Relaxed crystal structures

RuCdSn4 (I4/mcm), relaxed in r2SCAN:
{"group": "I4/mcm", "cell": {"a": 6.856, "c": 11.372}, "sites": [["Ru", "4a", 0, 0, 0.25], ["Cd", "4c", 0, 0, 0], ["Sn", "16l", 0.1535, 0.6535, 0.1419]]}

Ta3Rh2IrSn3 (Imm2), relaxed in r2SCAN:
{"group": "Imm2", "cell": {"a": 4.362, "b": 13.083, "c": 6.17}, "sites": [["Ir", "2a", 0, 0, 0], ["Rh", "4d", 0, 0.3331, -0.0008], ["Ta", "4d", 0, 0.1665, 0.2485], ["Ta", "2b", 0, 0.5, 0.2514], ["Sn", "4d", 0, 0.168, 0.7466], ["Sn", "2b", 0, 0.5, 0.7549]]}

TaIrSn (F-43m), relaxed in PBE0:
{"group": "F-43m", "cell": {"a": 6.177}, "sites": [["Ta", "4a", 0, 0, 0], ["Sn", "4b", 0.5, 0.5, 0.5], ["Ir", "4c", 0.25, 0.25, 0.25]]}
